Relaxed structures: amorphous Si13Sb11Ge5Te71

A learned potential made each cell by melting and quenching, and set its density. DFT then relaxed only the atoms.

A cell of the glass (Ge4Sb8Si10Te55), relaxed in r2SCAN-D3:
77
Lattice="14.0178 0 0 0 14.0178 0 0 0 14.0178" pbc="T T T"
Te 13.383 9.192 0.125
Te 11.354 5.185 0.242
Sb 5.143 13.061 0.539
Sb 5.645 9.107 0.828
Te 7.552 1.003 1.267
Te 1.391 6.486 1.393
Si 11.567 10.408 1.418
Te 4.661 3.818 1.636
Ge 2.063 3.956 1.555
Sb 1.645 10.87 1.841
Te 11.297 1.528 2.228
Te 9.972 8.646 2.209
Te 6.601 11.378 2.259
Sb 9.589 13.256 2.388
Te 6.835 7.123 2.672
Te 2.27 13.503 2.785
Si 4.775 5.793 3.226
Te 12.454 11.779 3.335
Si 2.779 7.051 3.392
Te 3.481 9.468 3.551
Te 1.044 2.925 3.721
Te 12.863 4.556 3.832
Sb 6.581 1.33 3.929
Te 7.655 3.867 4.506
Si 10.889 8.666 4.559
Te 13.427 8.672 4.675
Sb 10.767 2.14 4.884
Te 7.025 9.031 5.223
Te 8.729 0.11 5.355
Te 10.098 6.427 5.41
Ge 2.438 13.246 5.369
Te 5.224 4.835 5.537
Si 13.682 6.323 5.505
Te 10.473 10.999 5.548
Te 2.165 6.316 5.758
Te 3.369 1.57 6.109
Te 4.431 11.802 6.32
Te 13.145 1.313 6.454
Te 0.204 12.806 6.702
Sb 7.562 6.939 7.049
Te 8.13 10.734 7.346
Te 12.65 5.793 7.736
Si 4.443 13.924 7.697
Te 4.792 8.057 8.205
Te 10.991 13.62 8.357
Te 6.644 0.708 8.653
Te 8.947 8.651 8.956
Te 2.694 4.534 9.15
Si 0.545 5.878 9.35
Sb 11.046 2.199 9.437
Te 7.345 4.517 9.577
Te 3.06 13.732 9.793
Si 3.452 6.8 9.956
Te 1.329 8.154 10.106
Te 5.253 10.132 10.066
Te 9.688 12.075 10.25
Te 13.728 2.297 10.282
Te 9.928 5.456 10.312
Te 11.968 10.51 10.618
Si 5.293 0.404 10.778
Ge 6.802 8.131 11.017
Te 13.801 12.404 11.212
Te 13.263 4.875 11.273
Ge 6.08 4.488 11.853
Te 9.824 1.706 11.967
Te 6.483 12.571 12.04
Te 4.625 2.355 12.25
Te 4.417 6.549 12.284
Si 9.775 4.173 12.52
Te 11.581 7.583 12.773
Te 7.905 9.298 13.184
Te 2.026 0.331 13.416
Te 1.005 2.914 13.449
Te 3.216 11.013 13.533
Te 7.763 4.919 13.767
Te 13.302 13.236 13.837
Te 10.475 12.098 13.857

A cell of the glass (Ge4Sb10Si10Te57), relaxed in r2SCAN-D3:
81
Lattice="14.2575 0 0 0 14.2575 0 0 0 14.2575" pbc="T T T"
Te 4.298 11.373 0.219
Si 5.803 9.347 0.378
Te 9.852 5.674 0.538
Sb 11.448 2.417 0.588
Sb 1.2 8.773 0.816
Te 6.318 5.352 1.225
Sb 13.667 6.675 1.656
Sb 3.608 4.487 1.847
Te 8.889 2.224 1.853
Te 12.013 0.01 2.014
Si 0.234 0.477 2.053
Te 0.407 3.038 2.103
Te 10.638 9.89 2.129
Te 8.046 12.766 2.699
Te 6.114 8.778 2.808
Te 0.156 10.395 2.976
Si 12.584 8.594 3.075
Te 5.686 1.037 3.203
Te 10.859 5.199 3.281
Te 1.75 13.858 3.85
Te 1.418 6.432 3.974
Si 6.922 10.869 4.012
Te 4.324 3.242 4.258
Sb 2.334 9.047 4.596
Te 8.5 4.682 4.747
Te 4.595 11.525 4.688
Si 8.507 13.759 5.001
Te 10.285 1.282 5.258
Te 11.986 7.769 5.373
Sb 1.125 3.161 5.53
Si 6.437 0.458 5.571
Te 11.956 12.269 5.556
Te 5.878 6.637 5.762
Te 8.468 9.897 5.75
Te 0.529 0.492 6.18
Si 9.529 12.123 6.279
Te 12.755 3.949 6.449
Ge 12.704 9.966 6.522
Te 4.805 13.288 6.796
Te 1.063 10.161 6.885
Te 3.869 8.107 7.127
Te 6.608 2.335 7.193
Te 9.473 5.213 7.293
Sb 1.424 6.553 7.414
Te 2.597 4.024 7.785
Sb 9.347 1.6 7.927
Ge 7.242 6.42 7.977
Te 12.704 2.129 8.502
Te 9.223 13.047 8.592
Te 11.539 9.694 8.86
Te 8.078 8.583 9.157
Te 5.354 5.486 9.539
Te 13.541 11.426 9.673
Te 12.534 6.248 9.797
Te 0.678 7.529 10.022
Te 13.808 3.834 10.581
Te 6.229 11.604 10.556
Te 3.501 0.659 10.658
Sb 6.267 0.117 10.835
Te 2.333 12.403 10.75
Sb 6.682 7.5 11.399
Te 3.452 8.786 11.505
Te 12.116 12.964 11.486
Te 4.774 3.649 11.845
Te 8.636 5.389 11.85
Si 4.173 11.145 11.931
Te 10.127 1.7 12.366
Te 10.148 11.23 12.462
Te 14.163 1.325 12.592
Te 1.154 5.518 12.816
Ge 6.946 3.974 13.239
Te 13.888 10.111 13.183
Te 11.802 7.238 13.538
Te 7.99 9.185 13.498
Te 6.545 14.193 13.661
Si 8.071 1.894 13.778
Te 4.502 7.263 13.808
Ge 1.224 3.22 13.857
Si 11.531 9.747 14.041
Te 3.723 2.267 14.254
Te 1.284 13.732 14.255

A cell of the glass (Ge4Sb8Si11Te57), relaxed in r2SCAN-D3:
80
Lattice="14.1906 0 0 0 14.1906 0 0 0 14.1906" pbc="T T T"
Te 12.06 7.36 0.89
Sb 6.921 11.267 0.868
Sb 13.08 3.397 1.203
Te 9.793 4.094 1.208
Ge 10.545 9.448 1.332
Te 1.822 2.953 1.469
Te 3.015 6.301 1.497
Te 1.495 13.068 1.456
Te 8.112 13.776 1.473
Te 12.353 0.749 1.933
Te 8.395 8.081 2.132
Si 10.219 6.304 2.249
Te 3.874 8.904 2.303
Te 3.938 14.018 2.376
Te 11.775 11.281 2.709
Te 5.306 5.767 2.892
Te 5.207 11.755 3.299
Te 5.223 3.032 3.487
Te 9.315 12.334 3.517
Sb 9.129 2.407 3.682
Te 0.985 6.271 3.991
Te 0.013 8.764 4.024
Si 11.582 1.516 4.241
Te 0.965 11.932 4.397
Te 13.351 3.297 4.708
Te 10.96 6.349 4.666
Te 1.433 0.429 5.038
Sb 3.268 9.135 5.128
Si 9.483 4.428 5.339
Te 3.117 6.349 5.736
Si 6.08 3.219 5.878
Te 7.252 5.492 5.873
Te 6.025 9.005 5.868
Te 7.603 1.27 6.028
Te 11.598 13.937 6.124
Te 9.772 9.8 6.535
Te 4.293 12.824 6.482
Te 8.192 12.071 6.668
Ge 13.965 0.322 7.053
Si 12.69 3.92 7.107
Te 0.55 10.713 7.126
Si 5.948 11.067 7.288
Te 10.266 3.533 7.584
Te 4.335 3.064 7.713
Te 13.333 6.298 7.663
Sb 11.59 11.074 8.324
Te 14.155 2.485 8.548
Si 0.724 12.844 8.495
Te 2.543 8.199 8.693
Te 3.103 13.601 8.885
Te 4.967 6.644 9.021
Te 7.356 0.817 9.54
Si 5.936 2.901 9.723
Te 5.637 11.012 9.788
Te 8.791 8.301 9.891
Sb 11.259 0.179 10.023
Te 7.339 4.96 10.104
Ge 12.416 6.321 10.117
Te 9.631 12.069 10.138
Ge 6.252 8.553 10.308
Te 12.179 9.003 10.437
Te 13.675 12.863 10.703
Te 2.37 9.879 10.88
Te 10.547 4.805 11.015
Si 4.731 2.682 11.738
Si 0.22 8.929 11.828
Te 0.091 6.406 11.981
Te 2.899 0.945 12.071
Te 3.276 4.736 12.085
Sb 7.785 0.253 12.34
Te 10.552 0.96 12.639
Te 13.53 2.874 12.567
Sb 8.91 7.925 12.743
Te 6.102 8.203 12.878
Si 1.801 2.941 13.138
Te 5.198 12.431 13.215
Te 9.799 10.608 13.311
Te 6.553 2.54 13.474
Te 2.643 11.25 13.78
Te 13.964 10.088 13.966

A cell of the glass (Ge4Sb8Si10Te55), relaxed in r2SCAN-D3:
77
Lattice="14.0178 0 0 0 14.0178 0 0 0 14.0178" pbc="T T T"
Te 5.492 12.282 0.03
Sb 12.619 5.099 0.124
Te 4.55 4.296 0.189
Te 1.324 6.961 0.377
Si 11.34 13.062 0.439
Ge 8.263 6.697 0.472
Si 2.01 4.572 0.766
Sb 4.059 7.743 0.781
Te 7.152 0.997 1.096
Te 3.024 0.65 1.188
Si 11.02 10.903 1.234
Te 10.633 7.372 1.351
Si 5.032 2.162 1.562
Te 0.934 10.418 1.74
Sb 13.852 1.189 1.779
Te 10.996 0.925 2.017
Te 8.657 10.829 2.143
Te 12.749 4.166 2.84
Te 7.136 6.492 2.899
Te 12.474 10.177 3.146
Te 1.67 4.043 3.253
Te 9.923 5.507 3.413
Si 2.893 13.763 3.573
Te 3.87 7.803 3.651
Si 2.414 9.883 3.743
Te 4.232 11.631 3.66
Te 4.715 3.353 3.817
Te 0.482 13.703 4.2
Te 8.171 13.843 4.857
Sb 8.337 8.281 4.989
Te 4.474 0.941 5.154
Te 10.778 12.818 5.217
Te 13.8 6.841 5.387
Te 8.588 2.402 5.77
Te 6.449 10.223 5.885
Te 1.296 10.415 5.939
Te 13.735 2.89 6.425
Te 7.132 6.074 6.368
Te 10.587 5.51 6.926
Te 3.355 6.759 6.956
Si 1.224 8.132 6.966
Si 13.09 5.199 7.183
Te 8.393 9.678 7.828
Te 7.054 13.299 7.755
Si 7.305 1.806 7.897
Te 11.401 12.992 7.882
Te 1.616 13.798 7.882
Te 5.227 3.301 8.045
Sb 11.685 1.855 8.146
Ge 7.11 7.497 8.571
Te 11.859 9.436 8.884
Ge 4.626 7.734 9.032
Si 14.012 8.285 8.958
Te 10.112 4.439 9.422
Te 3.743 10.151 9.399
Te 13.927 5.783 9.497
Te 3.828 0.34 9.604
Sb 0.069 12.888 10.046
Te 8.409 1.899 10.174
Te 13.006 1.483 10.56
Te 8.541 6.572 10.557
Te 6.856 13.459 10.639
Sb 5.85 4.174 10.697
Te 1.488 9.348 10.752
Te 3.899 6.283 11.032
Te 3.95 2.312 11.721
Sb 9.25 11.028 11.675
Te 2.331 13.261 11.722
Te 9.881 13.594 12.508
Te 10.61 3.49 12.856
Te 6.832 8.331 13.034
Te 11.311 9.564 13.095
Te 0.624 3.203 13.189
Te 3.44 10.315 13.704
Ge 7.602 10.76 13.768
Te 13.744 13.075 13.777
Te 8.142 4.076 13.992

A cell of the glass (Ge4Sb10Si10Te57), relaxed in r2SCAN-D3:
81
Lattice="14.2575 0 0 0 14.2575 0 0 0 14.2575" pbc="T T T"
Te 13.474 4.723 0.03
Sb 2.358 7.127 0.027
Te 9.554 5.253 0.885
Te 5.624 11.131 0.902
Te 1.99 11.915 1.07
Te 3.227 2.236 1.287
Te 13.071 1.981 1.516
Te 0.291 8.721 1.739
Te 6.464 5.067 1.767
Ge 13.149 6.448 2.098
Te 4.299 8.193 2.051
Te 10.857 7.655 2.163
Te 11.812 13.534 2.15
Te 3.55 4.792 2.266
Te 8.595 1.602 2.497
Si 9.863 3.807 2.962
Te 10.569 11.003 3.195
Sb 0.182 12.281 3.327
Si 12.073 3.282 3.39
Si 2.269 8.754 3.408
Te 5.168 14.026 3.739
Te 8.041 8.518 3.915
Te 1.061 0.658 3.965
Si 7.192 6.128 3.999
Sb 10.21 0.013 4.349
Te 13.564 5.077 4.306
Sb 6.406 2.298 4.527
Te 2.587 11.027 4.494
Te 5.664 9.875 4.607
Te 9.002 4.759 5.129
Te 1.773 7.215 5.311
Te 5.103 6.012 5.405
Te 11.64 2.089 5.545
Sb 7.283 12.773 5.497
Te 3.473 2.886 5.712
Ge 11.256 10.862 5.702
Sb 3.122 0.063 5.764
Te 11.858 8.363 6.246
Te 13.205 12.475 6.21
Sb 0.264 9.508 6.258
Te 7.519 1.036 6.78
Te 5.601 11.175 7.097
Te 9.419 11.611 7.518
Si 6.03 6.426 7.735
Te 13.867 1.907 8.028
Te 8.288 7.42 7.995
Ge 3.903 3.267 8.293
Te 11.105 13.574 8.567
Te 6.286 4.147 8.844
Te 12.84 4.391 8.84
Te 1.998 5.036 8.849
Te 10.103 3.809 9.007
Te 4.497 7.949 9.016
Te 0.942 9.172 8.966
Te 3.728 1.004 9.479
Te 11.337 7.607 9.57
Sb 12.599 10.137 9.56
Sb 6.902 9.282 9.718
Te 0.816 12.863 9.943
Ge 1.163 1.199 9.972
Te 7.722 0.618 10.637
Si 9.944 13.625 10.796
Te 4.986 11.768 11.045
Sb 8.924 4.96 11.349
Si 1.834 4.764 11.357
Te 9.185 11.419 11.822
Si 7.093 12.843 11.942
Si 13.594 12.869 12.006
Te 0.748 2.636 12.138
Te 11.774 0.423 12.198
Te 0.164 6.529 12.152
Te 10.685 7.052 12.241
Te 4.137 5.17 12.409
Te 12.928 10.459 12.368
Te 6.984 8.412 12.51
Te 2.741 9.242 12.454
Si 5.097 10.016 12.9
Te 9.271 2.96 13.242
Te 4.806 2.622 13.289
Te 0.888 13.849 13.763
Te 6.487 13.635 14.236

A cell of the glass (Ge4Sb8Si11Te57), relaxed in r2SCAN-D3:
80
Lattice="14.1906 0 0 0 14.1906 0 0 0 14.1906" pbc="T T T"
Te 1.272 10.664 0.523
Te 6.121 12.72 0.788
Te 4.726 8.619 0.857
Te 2.338 5.423 1.007
Te 10.66 12.654 1.115
Te 13.15 7.01 1.214
Te 5.27 2.294 1.331
Ge 7.843 2.159 1.635
Sb 4.934 5.028 2.033
Te 1.121 2.377 2.149
Te 11.512 3.563 2.452
Te 8.903 4.332 2.692
Te 8.088 7.7 2.85
Ge 13.48 8.465 3.328
Te 8.3 0.29 3.383
Sb 7.991 10.523 3.365
Sb 1.203 4.867 3.575
Te 12.502 10.88 3.571
Te 1.887 8.42 3.695
Te 5.254 9.981 3.842
Te 0.556 0.285 3.952
Te 3.47 12.164 4.14
Te 3.813 4.625 4.581
Te 11.87 2.141 4.943
Te 6.637 1.728 5.17
Te 12.275 7.11 5.231
Si 1.984 10.416 5.233
Sb 8.542 6.857 5.536
Si 13.903 10.832 5.67
Te 8.99 9.665 6.021
Te 1.858 1.412 6.094
Te 10.076 12.937 6.339
Te 0.035 3.492 6.558
Te 10.277 3.658 6.582
Te 5.843 6.716 6.672
Si 13.294 8.828 6.814
Te 6.927 12.734 6.864
Te 13.784 12.754 7.264
Sb 8.394 1.586 7.374
Sb 6.531 9.945 7.416
Te 4.179 13.294 7.422
Te 1.208 7.643 7.578
Te 2.806 9.906 7.588
Te 2.531 4.271 7.997
Te 6.018 3.119 8.114
Si 11.529 11.907 8.102
Te 11.652 9.425 8.616
Te 8.86 6.007 8.884
Te 12.668 5.744 9.267
Te 4.765 0.973 9.5
Te 5.02 6.836 9.499
Te 0.56 1.458 10.135
Te 7.752 9.866 10.093
Te 10.229 2.458 10.331
Si 1.628 3.748 10.265
Si 7.321 7.367 10.342
Si 10.56 4.926 10.431
Te 11.01 12.935 10.355
Te 0.753 11.902 10.702
Te 7.054 14.134 10.742
Si 0.133 5.384 11.131
Ge 7.699 2.557 11.506
Te 4.355 10.716 11.591
Te 1.36 7.574 11.703
Si 12.742 11.96 11.939
Te 3.455 3.388 11.989
Te 7.413 6.315 12.64
Te 11.911 9.698 12.632
Si 2.301 11.729 12.69
Te 10.706 5.834 12.794
Sb 1.282 1.755 12.863
Te 4.637 6.838 12.851
Te 13.056 4.296 13.04
Te 8.205 9.916 13.435
Sb 8.499 12.915 13.399
Ge 14.113 8.715 13.616
Te 9.205 1.793 13.66
Si 5.776 10.515 13.712
Te 3.099 13.911 13.672
Te 12.608 13.762 13.757
